Relaxed surfaces of YLuNiRh (F-43m)

Miller indices refer to the conventional cell with roughly a = 6.7 Å. A slab's termination, or an adsorbate's site, needn't be the most stable one. Unless it was free, the lattice is the bulk crystal's, which may come from another functional.

A (110) slab (7 Lu, 7 Ni, 7 Rh and 7 Y atoms), relaxed in r2SCAN:
28
Lattice="4.7435 0 0 0 6.7084 0 0 0 29.5306" pbc="T T F"
Y 2.372 5.025 7.541
Lu 2.372 1.676 7.678
Ni 0 0.035 7.927
Rh 0 3.312 7.886
Ni 2.372 3.383 9.927
Lu 0 5.024 10.004
Rh 2.372 6.686 9.951
Y 0 1.678 10.072
Lu 2.372 1.678 12.395
Rh 0 3.362 12.436
Y 2.372 5.037 12.366
Ni 0 6.702 12.442
Y 0 1.676 14.765
Ni 2.372 3.364 14.765
Lu 0 5.034 14.765
Rh 2.372 6.704 14.765
Lu 2.372 1.678 17.135
Rh 0 3.362 17.095
Ni 0 6.702 17.088
Y 2.372 5.037 17.165
Y 0 1.678 19.459
Lu 0 5.024 19.527
Ni 2.372 3.383 19.603
Rh 2.372 6.686 19.58
Ni 0 0.035 21.603
Rh 0 3.312 21.644
Lu 2.372 1.676 21.853
Y 2.372 5.025 21.99

A (111) slab (8 Lu, 8 Ni, 8 Rh and 8 Y atoms), relaxed in r2SCAN with the first 14 atoms held:
32
Lattice="4.7435 0 0 0 8.216 0 0 0 30.7923" pbc="T T F"
Y 2.372 1.369 12.491
Y 0 5.477 12.491
Rh 0 0 13.46
Rh 2.372 4.108 13.46
Lu 0 2.739 14.428
Lu 2.372 6.847 14.428
Ni 2.372 1.369 15.396
Ni 0 5.477 15.396
Y 0 0 16.364
Y 2.372 4.108 16.364
Rh 0 2.739 17.333
Rh 2.372 6.847 17.333
Lu 2.372 1.369 18.301
Lu 0 5.477 18.301
Ni 0 0.004 8.191
Y 2.372 6.848 8.524
Y 0 2.726 8.557
Rh 2.372 1.381 9.606
Rh 0 5.473 9.653
Lu 0 0.004 10.631
Lu 2.372 4.106 10.556
Ni 0 2.766 11.406
Ni 2.372 6.826 11.466
Ni 0 0.024 19.288
Ni 2.372 4.075 19.353
Y 2.372 6.848 20.152
Y 0 2.734 20.257
Rh 2.372 1.371 21.159
Rh 0 5.465 21.209
Lu 2.372 4.163 22.172
Lu 0 8.174 22.192
Ni 2.372 6.87 22.603

A (331) slab (7 Lu, 7 Ni, 7 Rh and 7 Y atoms), relaxed in r2SCAN with the first 10 atoms held:
28
Lattice="4.7435 0 0 2.3718 10.3383 0 0 0 25.6883" pbc="T T F"
Rh 4.744 4.353 11.113
Lu 2.372 2.721 11.498
Ni 4.744 1.088 11.882
Y 4.744 9.794 12.267
Rh 2.372 8.162 12.652
Lu 4.744 6.529 13.037
Ni 2.372 4.897 13.421
Y 4.744 3.265 13.806
Rh 2.372 1.632 14.191
Lu 0 0 14.576
Y 4.743 8.834 7.724
Rh 2.373 7.209 8.286
Lu 4.745 5.5 8.427
Y 4.743 2.14 9.066
Ni 2.373 3.878 9.072
Rh 2.371 0.517 9.67
Lu 2.371 9.266 10.044
Ni 4.743 7.654 10.248
Y 2.372 6.002 10.752
Ni 4.743 8.759 15.033
Y 2.372 7.082 15.221
Rh 4.744 5.418 15.716
Ni 4.746 2.124 16.227
Lu 2.372 3.861 16.195
Y 2.372 0.514 16.969
Rh 2.371 9.115 17.044
Ni 2.372 6.242 17.567
Lu 4.744 7.49 17.595

A (211) slab (8 Lu, 8 Ni, 8 Rh and 8 Y atoms), relaxed in r2SCAN with the first 16 atoms held:
32
Lattice="4.7435 0 0 0 11.6192 0 0 0 24.8854" pbc="T T F"
Ni 2.372 0 10.389
Y 2.372 2.905 10.389
Rh 2.372 5.81 10.389
Lu 2.372 8.714 10.389
Rh 0 1.937 11.758
Lu 0 4.841 11.758
Ni 0 7.746 11.758
Y 0 10.651 11.758
Lu 2.372 0.968 13.127
Ni 2.372 3.873 13.127
Y 2.372 6.778 13.127
Rh 2.372 9.683 13.127
Ni 0 0 14.497
Y 0 2.905 14.497
Rh 0 5.81 14.497
Lu 0 8.714 14.497
Y 2.372 10.527 7.636
Lu 2.372 4.701 7.739
Rh 2.372 1.751 7.95
Ni 2.372 7.575 7.995
Y 0 6.864 8.917
Lu 0 1.05 8.973
Ni 0 4.02 9.116
Rh 0 9.784 9.097
Ni 2.372 7.57 15.749
Rh 2.372 1.863 15.815
Lu 2.372 4.765 15.911
Y 2.372 10.555 15.955
Ni 0 4.019 16.881
Rh 0 9.91 16.947
Lu 0 1.099 17.183
Y 0 6.915 17.209
